Relaxed structures from a DFT study of interstitial Si at the Si core of the Frank partial of vacancy type in SiC (P63mc)

They can include metastable forms and reference structures, such as a clean host or a free molecule. Learned potentials proposed many of the starting structures, and made any amorphous part.

The defect in the perfect supercell (C384Si385), relaxed in r2SCAN:
769
Lattice="15.992 -20.1532 0 15.992 20.1532 0 0 0 12.3107" pbc="T T T"
C 15.975 -18.274 0.019
C 17.768 -15.755 0.009
Si 15.987 -15.122 0.011
C 10.656 -13.229 0.004
C 15.991 -13.234 0.006
C 21.326 -13.231 0.001
Si 14.213 -12.601 0.006
Si 19.546 -12.606 0.007
C 14.213 -10.706 0.002
C 19.544 -10.709 0.004
Si 10.66 -10.081 0
Si 15.991 -10.084 0.004
Si 21.321 -10.083 0.002
C 15.991 -8.195 0.001
C 21.319 -8.194 0.002
Si 17.767 -7.563 0.002
Si 23.095 -7.562 0.002
C 17.768 -5.668 0.001
C 23.094 -5.667 0.003
Si 15.992 -5.044 -0.001
Si 21.318 -5.044 0.002
Si 26.644 -5.044 0.003
C 21.316 -3.155 0.003
C 26.639 -3.155 0.005
Si 19.541 -2.523 0.001
Si 24.863 -2.523 0.004
C 19.54 -0.628 0
C 24.856 -0.628 0.004
C 30.161 -0.629 0.001
Si 21.314 -0.003 0.002
Si 26.627 -0.003 0.004
Si 31.93 -0.006 0.001
C 21.316 1.886 0.003
C 26.635 1.886 0.006
Si 17.77 2.518 0
Si 23.09 2.518 0.005
Si 28.409 2.516 0.008
C 17.77 4.413 0
C 23.094 4.413 0.004
C 28.42 4.411 0.009
Si 5.34 5.032 0
Si 21.319 5.037 0.002
Si 26.645 5.036 0.006
C 15.992 6.926 -0.001
C 21.32 6.926 0
Si 19.544 7.558 -0.001
Si 24.872 7.556 0.002
C 8.884 9.451 0
C 14.214 9.451 0
Si 10.66 10.074 0
Si 15.99 10.075 -0.001
C 10.657 11.962 0.002
C 15.988 11.963 -0.001
Si 12.433 12.591 0.001
C 12.429 14.486 0.003
Si 14.193 17.628 0.004
Si 3.744 0.25 1.296
C 15.092 -15.739 1.548
Si 13.316 -15.117 1.548
C 13.321 -13.23 1.545
C 18.658 -13.244 1.545
Si 11.545 -12.598 1.542
Si 16.881 -12.606 1.546
C 11.547 -10.704 1.54
C 16.88 -10.709 1.542
C 22.211 -10.704 1.54
Si 13.325 -10.082 1.54
Si 18.656 -10.084 1.542
C 7.996 -8.191 1.535
C 13.326 -8.193 1.538
C 18.655 -8.195 1.54
C 23.984 -8.192 1.541
Si 9.775 -7.563 1.535
Si 15.103 -7.563 1.539
Si 20.431 -7.563 1.541
Si 25.76 -7.561 1.541
C 9.78 -5.671 1.532
C 15.105 -5.668 1.538
C 20.431 -5.668 1.541
C 25.758 -5.667 1.543
Si 8.006 -5.049 1.529
Si 13.329 -5.043 1.536
Si 18.655 -5.044 1.54
Si 23.981 -5.043 1.542
C 8.016 -3.166 1.524
C 13.332 -3.155 1.533
C 18.655 -3.155 1.539
C 23.978 -3.155 1.543
C 29.299 -3.157 1.544
C 2.649 -3.121 1.512
Si 6.247 -2.532 1.516
Si 11.558 -2.522 1.53
Si 16.88 -2.523 1.537
Si 22.202 -2.523 1.542
Si 27.521 -2.524 1.544
C 6.305 -0.651 1.49
C 11.563 -0.627 1.528
C 16.881 -0.628 1.536
C 22.199 -0.628 1.541
C 27.503 -0.63 1.544
Si 8.051 -0.001 1.517
Si 13.337 -0.003 1.532
Si 18.655 -0.003 1.538
Si 23.972 -0.003 1.543
Si 29.269 -0.005 1.546
C 2.66 1.911 1.536
C 8.02 1.892 1.528
C 13.336 1.886 1.534
C 18.656 1.886 1.539
C 23.976 1.886 1.544
C 29.289 1.882 1.547
Si 4.525 2.485 1.531
Si 9.794 2.522 1.531
Si 15.11 2.518 1.536
Si 20.43 2.518 1.541
Si 25.751 2.517 1.547
C 4.456 4.398 1.536
C 9.787 4.416 1.534
C 15.108 4.413 1.537
C 20.432 4.413 1.541
C 25.757 4.412 1.546
Si 8.011 5.046 1.535
Si 13.332 5.037 1.536
Si 18.657 5.037 1.539
Si 23.982 5.037 1.543
C 8.002 6.931 1.538
C 13.329 6.926 1.537
C 18.656 6.926 1.538
C 23.983 6.925 1.541
Si 6.221 7.555 1.539
Si 11.552 7.557 1.538
Si 16.88 7.557 1.538
Si 22.208 7.557 1.539
C 11.549 9.451 1.539
C 16.879 9.452 1.538
C 22.208 9.452 1.537
Si 7.995 10.073 1.54
Si 13.325 10.073 1.539
Si 18.655 10.076 1.537
Si 23.986 10.074 1.538
C 13.322 11.962 1.54
C 18.654 11.966 1.535
Si 15.098 12.592 1.539
Si 20.43 12.598 1.532
C 15.094 14.486 1.54
C 20.429 14.497 1.527
Si 13.315 15.108 1.542
Si 18.649 15.123 1.526
Si 16.832 17.609 1.546
Si 15.066 -17.628 1.557
Si 18.662 -15.141 1.553
C 0.622 -0.691 1.586
Si 1.914 0.252 2.354
Si 5.386 0.053 3.013
C 15.892 -18.245 3.115
Si 17.721 -17.667 3.149
C 17.756 -15.755 3.093
Si 15.984 -15.121 3.091
C 10.656 -13.229 3.082
C 15.987 -13.232 3.085
C 21.326 -13.228 3.078
Si 14.211 -12.599 3.083
Si 19.546 -12.604 3.082
C 8.881 -10.703 3.077
C 14.212 -10.705 3.08
C 19.544 -10.708 3.08
Si 10.659 -10.08 3.078
Si 15.99 -10.083 3.08
Si 21.321 -10.082 3.079
C 10.661 -8.192 3.076
C 15.991 -8.194 3.078
C 21.32 -8.193 3.079
Si 7.106 -7.558 3.072
Si 12.438 -7.561 3.076
Si 17.767 -7.563 3.079
Si 23.096 -7.562 3.08
C 7.106 -5.662 3.067
C 12.441 -5.667 3.074
C 17.768 -5.668 3.078
C 23.094 -5.667 3.081
Si 5.329 -5.036 3.065
Si 10.665 -5.043 3.071
Si 15.992 -5.044 3.077
Si 21.318 -5.044 3.08
Si 26.644 -5.043 3.083
C 10.67 -3.154 3.069
C 15.994 -3.155 3.075
C 21.317 -3.155 3.08
C 26.639 -3.155 3.085
C 5.328 -3.142 3.055
Si 3.542 -2.533 3.054
Si 8.895 -2.522 3.064
Si 14.219 -2.523 3.073
Si 19.542 -2.523 3.078
Si 24.862 -2.523 3.083
C 3.555 -0.626 3.071
C 8.909 -0.626 3.066
C 14.222 -0.628 3.071
C 19.541 -0.628 3.077
C 24.854 -0.628 3.084
C 30.068 -0.646 3.125
Si 10.68 -0.001 3.07
Si 15.996 -0.003 3.074
Si 21.314 -0.003 3.08
Si 26.625 -0.004 3.089
C 5.38 1.933 3.114
C 10.677 1.888 3.071
C 15.996 1.886 3.075
C 21.317 1.886 3.08
C 26.635 1.885 3.088
Si 7.144 2.538 3.081
Si 12.45 2.519 3.073
Si 17.77 2.518 3.077
Si 23.091 2.518 3.083
Si 28.41 2.516 3.093
C 7.126 4.426 3.073
C 12.446 4.413 3.075
C 17.77 4.413 3.077
C 23.094 4.413 3.082
C 28.421 4.411 3.088
Si 5.338 5.036 3.075
Si 10.67 5.038 3.075
Si 15.994 5.037 3.076
Si 21.319 5.037 3.079
Si 26.645 5.036 3.085
C 10.664 6.926 3.077
C 15.992 6.926 3.076
C 21.32 6.926 3.078
Si 8.887 7.558 3.078
Si 14.216 7.557 3.076
Si 19.544 7.558 3.077
Si 24.872 7.556 3.079
C 8.884 9.452 3.079
C 14.214 9.451 3.078
C 19.543 9.453 3.075
Si 10.66 10.074 3.079
Si 15.99 10.075 3.077
Si 21.32 10.077 3.075
C 10.657 11.962 3.08
C 15.988 11.964 3.077
C 21.32 11.967 3.072
Si 12.433 12.591 3.08
Si 17.765 12.598 3.072
C 12.429 14.486 3.082
C 17.761 14.497 3.068
Si 15.976 15.105 3.084
C 15.963 16.988 3.093
Si 14.174 17.618 3.095
Si 31.779 -0.002 3.192
C 15.087 -15.73 4.639
Si 13.313 -15.113 4.63
Si 18.651 -15.118 4.624
C 13.319 -13.226 4.623
C 18.654 -13.229 4.622
Si 11.543 -12.596 4.62
Si 16.877 -12.599 4.623
C 11.546 -10.703 4.617
C 16.878 -10.705 4.62
C 22.21 -10.703 4.618
Si 13.324 -10.08 4.618
Si 18.655 -10.083 4.619
C 7.994 -8.188 4.612
C 13.326 -8.192 4.616
C 18.655 -8.194 4.618
C 23.984 -8.192 4.619
Si 9.772 -7.559 4.613
Si 15.103 -7.562 4.617
Si 20.431 -7.562 4.618
Si 25.76 -7.561 4.619
C 9.773 -5.664 4.61
C 15.104 -5.668 4.615
C 20.431 -5.668 4.618
C 25.757 -5.667 4.621
Si 7.996 -5.038 4.606
Si 13.329 -5.043 4.613
Si 18.655 -5.044 4.617
Si 23.981 -5.043 4.62
C 13.332 -3.154 4.611
C 18.655 -3.155 4.616
C 23.978 -3.154 4.622
C 29.295 -3.162 4.634
C 2.652 -3.143 4.601
C 7.997 -3.149 4.6
Si 6.22 -2.509 4.595
Si 11.557 -2.522 4.607
Si 16.881 -2.523 4.614
Si 22.202 -2.523 4.62
Si 27.517 -2.525 4.63
C 6.226 -0.616 4.58
C 11.564 -0.627 4.607
C 16.882 -0.628 4.613
C 22.198 -0.628 4.62
C 27.486 -0.631 4.643
Si 8.009 0.001 4.598
Si 13.337 -0.003 4.61
Si 18.655 -0.003 4.616
Si 23.971 -0.003 4.624
Si 2.589 0.055 4.625
C 8.02 1.889 4.612
C 13.336 1.886 4.612
C 18.657 1.886 4.616
C 23.976 1.886 4.623
C 29.278 1.886 4.646
Si 4.456 2.542 4.633
Si 9.791 2.518 4.612
Si 15.11 2.518 4.614
Si 20.431 2.518 4.618
Si 25.75 2.517 4.627
C 4.443 4.428 4.617
C 9.782 4.414 4.614
C 15.108 4.413 4.615
C 20.432 4.413 4.618
C 25.757 4.412 4.624
Si 8.005 5.041 4.615
Si 13.332 5.037 4.614
Si 18.657 5.037 4.616
Si 23.981 5.037 4.621
C 8 6.928 4.617
C 13.329 6.925 4.615
C 18.656 6.927 4.615
C 23.983 6.926 4.618
Si 6.22 7.555 4.617
Si 11.551 7.556 4.616
Si 16.88 7.557 4.615
Si 22.207 7.558 4.616
C 11.548 9.45 4.617
C 16.879 9.452 4.615
C 22.208 9.453 4.614
Si 7.994 10.073 4.618
Si 13.324 10.073 4.617
Si 18.655 10.077 4.614
Si 23.985 10.076 4.614
C 13.321 11.961 4.618
C 18.654 11.967 4.612
Si 15.097 12.59 4.618
Si 20.431 12.598 4.61
C 15.092 14.481 4.622
C 20.429 14.495 4.605
Si 13.313 15.105 4.625
Si 18.65 15.117 4.608
Si 16.85 17.62 4.634
Si 15.054 -17.618 4.654
C 0.808 -0.651 4.674
Si 29.242 -0.002 4.663
C 2.677 1.934 4.678
Si 7.105 -7.556 6.149
C 7.105 -5.661 6.146
Si 5.327 -5.034 6.143
Si 10.663 -5.041 6.148
C 10.666 -3.153 6.145
C 5.326 -3.144 6.134
Si 3.546 -2.509 6.138
Si 8.889 -2.52 6.139
Si 14.22 -2.523 6.149
C 3.538 -0.616 6.127
C 8.898 -0.626 6.134
C 14.226 -0.628 6.147
Si 5.326 0.004 6.118
Si 10.675 -0.003 6.142
C 10.677 1.886 6.149
Si 7.118 2.518 6.147
C 21.32 11.966 6.149
C 17.762 14.49 6.148
C 15.974 -18.262 6.177
Si 17.757 -17.615 6.189
C 17.756 -15.727 6.171
Si 15.981 -15.108 6.172
C 10.655 -13.227 6.16
C 15.986 -13.223 6.164
C 21.324 -13.226 6.158
Si 14.209 -12.596 6.161
Si 19.545 -12.599 6.16
C 8.881 -10.701 6.154
C 14.212 -10.702 6.158
C 19.544 -10.704 6.159
Si 10.658 -10.079 6.155
Si 15.99 -10.081 6.158
Si 21.321 -10.081 6.157
C 10.66 -8.19 6.152
C 15.991 -8.193 6.156
C 21.32 -8.193 6.157
Si 12.438 -7.561 6.154
Si 17.767 -7.563 6.156
Si 23.095 -7.561 6.157
C 12.439 -5.666 6.152
C 17.768 -5.668 6.156
C 23.094 -5.667 6.159
Si 15.993 -5.044 6.154
Si 21.318 -5.043 6.158
Si 26.643 -5.045 6.162
C 15.995 -3.155 6.152
C 21.316 -3.155 6.158
C 26.636 -3.157 6.167
Si 19.541 -2.523 6.156
Si 24.861 -2.523 6.164
C 19.54 -0.628 6.155
C 24.849 -0.629 6.168
C 30.168 -0.628 6.18
Si 15.998 -0.003 6.151
Si 21.313 -0.003 6.158
Si 26.618 -0.003 6.177
Si 31.943 -0.002 6.2
C 5.34 1.89 6.153
C 15.998 1.886 6.152
C 21.316 1.886 6.158
C 26.629 1.887 6.172
Si 12.45 2.518 6.151
Si 17.771 2.518 6.154
Si 23.09 2.518 6.161
Si 28.402 2.52 6.179
C 7.112 4.414 6.151
C 12.445 4.413 6.153
C 17.77 4.413 6.155
C 23.094 4.413 6.16
C 28.417 4.414 6.169
Si 5.333 5.04 6.155
Si 10.668 5.037 6.152
Si 15.995 5.037 6.154
Si 21.319 5.038 6.157
Si 26.642 5.038 6.164
C 10.664 6.925 6.154
C 15.993 6.926 6.154
C 21.319 6.927 6.155
Si 8.886 7.557 6.155
Si 14.216 7.556 6.154
Si 19.544 7.558 6.154
Si 24.871 7.557 6.157
C 8.883 9.45 6.157
C 14.214 9.45 6.155
C 19.543 9.453 6.153
Si 10.659 10.073 6.156
Si 15.99 10.074 6.155
Si 21.32 10.077 6.152
C 10.656 11.961 6.158
C 15.988 11.962 6.156
Si 12.432 12.59 6.159
Si 17.765 12.595 6.151
C 12.427 14.483 6.163
Si 15.98 15.104 6.162
C 15.973 16.987 6.17
Si 14.196 17.627 6.169
Si 15.088 -17.634 7.715
C 15.093 -15.739 7.71
Si 13.316 -15.116 7.706
Si 18.655 -15.114 7.703
C 13.321 -13.228 7.7
C 18.656 -13.227 7.701
Si 11.544 -12.597 7.698
Si 16.878 -12.597 7.701
C 11.547 -10.703 7.694
C 16.879 -10.704 7.698
C 22.21 -10.703 7.696
Si 13.324 -10.08 7.696
Si 18.656 -10.082 7.698
C 7.994 -8.189 7.689
C 13.326 -8.192 7.693
C 18.655 -8.193 7.696
C 23.984 -8.192 7.696
Si 9.772 -7.559 7.69
Si 15.103 -7.562 7.694
Si 20.431 -7.562 7.696
Si 25.759 -7.562 7.697
C 9.774 -5.665 7.687
C 15.105 -5.668 7.693
C 20.431 -5.668 7.696
C 25.756 -5.668 7.699
Si 7.997 -5.04 7.684
Si 13.329 -5.043 7.69
Si 18.655 -5.044 7.695
Si 23.98 -5.044 7.699
C 2.659 -3.151 7.679
C 8 -3.151 7.678
C 13.333 -3.155 7.687
C 18.655 -3.155 7.694
C 23.976 -3.155 7.7
C 29.303 -3.156 7.706
Si 6.222 -2.518 7.67
Si 11.559 -2.523 7.682
Si 16.881 -2.523 7.692
Si 22.201 -2.523 7.698
Si 27.526 -2.523 7.705
C 0.878 -0.626 7.716
C 6.228 -0.625 7.651
C 11.571 -0.628 7.675
C 16.882 -0.628 7.691
C 22.196 -0.628 7.699
C 27.518 -0.628 7.71
Si 2.66 0.001 7.676
Si 8.01 -0.003 7.668
Si 13.341 -0.003 7.683
Si 18.655 -0.003 7.694
Si 23.967 -0.003 7.703
Si 29.293 -0.002 7.717
C 2.66 1.889 7.707
C 8.01 1.886 7.682
C 13.34 1.886 7.687
C 18.656 1.886 7.694
C 23.973 1.887 7.702
C 29.301 1.887 7.712
Si 4.444 2.517 7.686
Si 9.787 2.517 7.686
Si 15.112 2.518 7.69
Si 20.43 2.518 7.696
Si 25.747 2.52 7.706
C 4.441 4.413 7.693
C 9.78 4.413 7.69
C 15.109 4.413 7.692
C 20.432 4.413 7.696
C 25.754 4.414 7.703
Si 8.001 5.036 7.69
Si 13.333 5.037 7.691
Si 18.657 5.037 7.694
Si 23.98 5.038 7.699
C 7.998 6.925 7.693
C 13.329 6.926 7.692
C 18.656 6.926 7.693
C 23.983 6.926 7.696
Si 6.221 7.556 7.695
Si 11.552 7.556 7.692
Si 16.88 7.557 7.693
Si 22.207 7.558 7.694
C 11.549 9.45 7.694
C 16.879 9.451 7.693
C 22.208 9.453 7.691
Si 7.994 10.073 7.695
Si 13.325 10.073 7.694
Si 18.655 10.075 7.691
Si 23.985 10.076 7.692
C 13.322 11.96 7.696
C 18.655 11.964 7.689
Si 15.098 12.59 7.696
Si 20.432 12.596 7.687
C 15.093 14.483 7.699
C 20.431 14.491 7.683
Si 13.316 15.108 7.701
Si 18.652 15.114 7.684
Si 16.871 17.63 7.7
Si 17.765 -17.638 9.241
C 17.765 -15.744 9.242
Si 15.987 -15.119 9.245
C 10.656 -13.228 9.237
C 15.989 -13.231 9.24
C 21.324 -13.229 9.234
Si 14.212 -12.599 9.239
Si 19.546 -12.6 9.239
C 8.881 -10.702 9.231
C 14.213 -10.705 9.235
C 19.545 -10.705 9.237
Si 10.659 -10.08 9.232
Si 15.99 -10.082 9.236
Si 21.321 -10.081 9.235
C 10.661 -8.192 9.229
C 15.991 -8.193 9.234
C 21.319 -8.193 9.235
Si 7.107 -7.559 9.227
Si 12.439 -7.562 9.231
Si 17.767 -7.563 9.235
Si 23.095 -7.562 9.235
C 7.109 -5.665 9.224
C 12.442 -5.668 9.229
C 17.768 -5.668 9.234
C 23.093 -5.668 9.237
Si 5.331 -5.042 9.22
Si 10.667 -5.044 9.226
Si 15.993 -5.044 9.232
Si 21.317 -5.044 9.236
Si 26.643 -5.044 9.238
C 5.334 -3.153 9.212
C 10.673 -3.156 9.221
C 15.994 -3.155 9.23
C 21.315 -3.155 9.236
C 26.638 -3.156 9.24
Si 3.555 -2.522 9.213
Si 8.901 -2.524 9.213
Si 14.22 -2.523 9.227
Si 19.541 -2.523 9.234
Si 24.863 -2.523 9.239
C 3.562 -0.627 9.193
C 8.927 -0.63 9.191
C 14.224 -0.628 9.225
C 19.539 -0.628 9.234
C 24.856 -0.628 9.239
C 30.195 -0.627 9.25
Si 5.349 -0.004 9.187
Si 10.691 -0.002 9.209
Si 15.997 -0.003 9.229
Si 21.312 -0.003 9.236
Si 26.629 -0.002 9.243
C 5.342 1.883 9.213
C 10.684 1.887 9.219
C 15.997 1.886 9.23
C 21.314 1.886 9.236
C 26.637 1.887 9.243
Si 7.122 2.517 9.221
Si 12.454 2.519 9.225
Si 17.771 2.518 9.232
Si 23.088 2.519 9.239
Si 28.413 2.519 9.246
C 7.113 4.412 9.229
C 12.447 4.414 9.229
C 17.77 4.413 9.233
C 23.093 4.414 9.238
C 28.419 4.413 9.244
Si 5.334 5.037 9.23
Si 10.67 5.038 9.227
Si 15.995 5.037 9.231
Si 21.318 5.038 9.235
Si 26.644 5.037 9.241
C 10.665 6.926 9.23
C 15.993 6.926 9.232
C 21.319 6.927 9.233
Si 8.887 7.557 9.231
Si 14.216 7.556 9.232
Si 19.543 7.558 9.232
Si 24.872 7.557 9.235
C 14.214 9.45 9.233
C 8.884 9.45 9.233
C 19.543 9.452 9.231
Si 10.66 10.073 9.233
Si 15.99 10.073 9.232
Si 21.32 10.076 9.23
C 10.657 11.961 9.235
C 15.989 11.961 9.233
C 21.321 11.964 9.227
Si 12.432 12.591 9.235
Si 17.765 12.593 9.228
C 12.428 14.485 9.237
C 17.763 14.486 9.224
Si 15.984 15.11 9.234
C 15.984 17 9.24
Si 14.204 17.63 9.242
C 15.984 -18.268 9.251
Si 31.977 -0.004 9.255
Si 6.247 -2.534 10.738
C 6.32 -0.645 10.668
Si 2.679 -0.005 10.728
Si 8.067 -0.001 10.723
C 8.035 1.886 10.747
Si 15.088 -17.638 10.784
C 15.096 -15.744 10.784
Si 13.319 -15.119 10.782
Si 18.658 -15.121 10.778
C 13.323 -13.23 10.778
C 18.656 -13.233 10.778
Si 11.546 -12.599 10.775
Si 16.879 -12.601 10.778
C 11.547 -10.704 10.772
C 16.879 -10.706 10.775
C 22.21 -10.705 10.774
Si 13.325 -10.082 10.774
Si 18.656 -10.083 10.776
C 7.996 -8.192 10.766
C 13.326 -8.194 10.771
C 18.655 -8.194 10.774
C 23.984 -8.192 10.774
Si 9.774 -7.563 10.768
Si 15.103 -7.563 10.772
Si 20.431 -7.563 10.774
Si 25.76 -7.562 10.774
C 9.779 -5.669 10.765
C 15.105 -5.668 10.771
C 20.43 -5.668 10.774
C 25.757 -5.668 10.776
Si 8.005 -5.047 10.761
Si 13.33 -5.044 10.768
Si 18.655 -5.044 10.773
Si 23.98 -5.044 10.775
C 2.664 -3.162 10.753
C 8.016 -3.161 10.754
C 13.334 -3.155 10.765
C 18.655 -3.155 10.772
C 23.977 -3.155 10.776
C 29.302 -3.157 10.776
Si 11.56 -2.523 10.761
Si 16.88 -2.523 10.77
Si 22.201 -2.523 10.775
Si 27.525 -2.523 10.777
C 0.894 -0.63 10.801
C 11.568 -0.628 10.755
C 16.881 -0.628 10.769
C 22.198 -0.628 10.774
C 27.515 -0.628 10.777
Si 13.34 -0.003 10.763
Si 18.654 -0.003 10.772
Si 23.971 -0.003 10.777
Si 29.288 -0.003 10.778
C 2.676 1.879 10.775
C 13.338 1.887 10.765
C 18.656 1.886 10.772
C 23.975 1.886 10.777
C 29.302 1.886 10.783
Si 4.466 2.525 10.75
Si 9.801 2.52 10.757
Si 15.111 2.518 10.768
Si 20.43 2.518 10.774
Si 25.75 2.519 10.779
C 4.445 4.415 10.768
C 9.786 4.415 10.765
C 15.109 4.413 10.77
C 20.432 4.413 10.774
C 25.756 4.413 10.779
Si 8.008 5.041 10.765
Si 13.333 5.037 10.768
Si 18.657 5.037 10.772
Si 23.981 5.037 10.776
C 8.001 6.928 10.769
C 13.329 6.926 10.77
C 18.656 6.926 10.771
C 23.983 6.926 10.774
Si 6.221 7.554 10.773
Si 11.552 7.556 10.77
Si 16.88 7.557 10.771
Si 22.207 7.557 10.772
C 11.549 9.45 10.772
C 16.879 9.451 10.771
C 22.208 9.452 10.77
Si 7.995 10.073 10.772
Si 13.325 10.073 10.772
Si 18.655 10.076 10.77
Si 23.986 10.074 10.77
C 13.322 11.961 10.773
C 18.655 11.965 10.768
Si 15.098 12.591 10.771
Si 20.433 12.594 10.765
C 15.094 14.484 10.771
C 20.434 14.488 10.761
Si 13.316 15.108 10.774
Si 18.654 15.106 10.759
Si 16.877 17.626 10.779
C 3.719 -0.69 12.102
Si 5.524 0 12.185
C 5.407 1.91 12.239
Si 17.752 -17.643 12.295
C 8.882 -10.703 12.309
C 10.662 -8.194 12.308
Si 7.109 -7.563 12.305
Si 12.439 -7.562 12.309
C 7.115 -5.671 12.301
C 12.442 -5.668 12.307
Si 5.34 -5.048 12.297
Si 10.668 -5.045 12.304
C 5.353 -3.164 12.288
C 10.674 -3.156 12.3
C 15.994 -3.155 12.308
Si 3.578 -2.543 12.271
Si 8.901 -2.525 12.295
Si 14.219 -2.523 12.305
C 8.92 -0.628 12.281
C 14.222 -0.628 12.304
Si 10.688 -0.001 12.294
Si 15.995 -0.003 12.307
C 10.68 1.888 12.301
C 15.996 1.886 12.308
Si 7.159 2.537 12.283
Si 12.452 2.519 12.305
C 7.129 4.425 12.306
C 12.447 4.414 12.307
Si 10.671 5.038 12.306
Si 15.994 5.037 12.309
C 10.665 6.926 12.308
Si 8.888 7.558 12.309
Si 14.216 7.556 12.309
C 19.543 9.453 12.309
Si 21.32 10.076 12.308
C 21.321 11.965 12.306
Si 17.765 12.595 12.307
C 17.762 14.491 12.302
Si 15.98 15.105 12.308
C 15.972 16.99 12.308
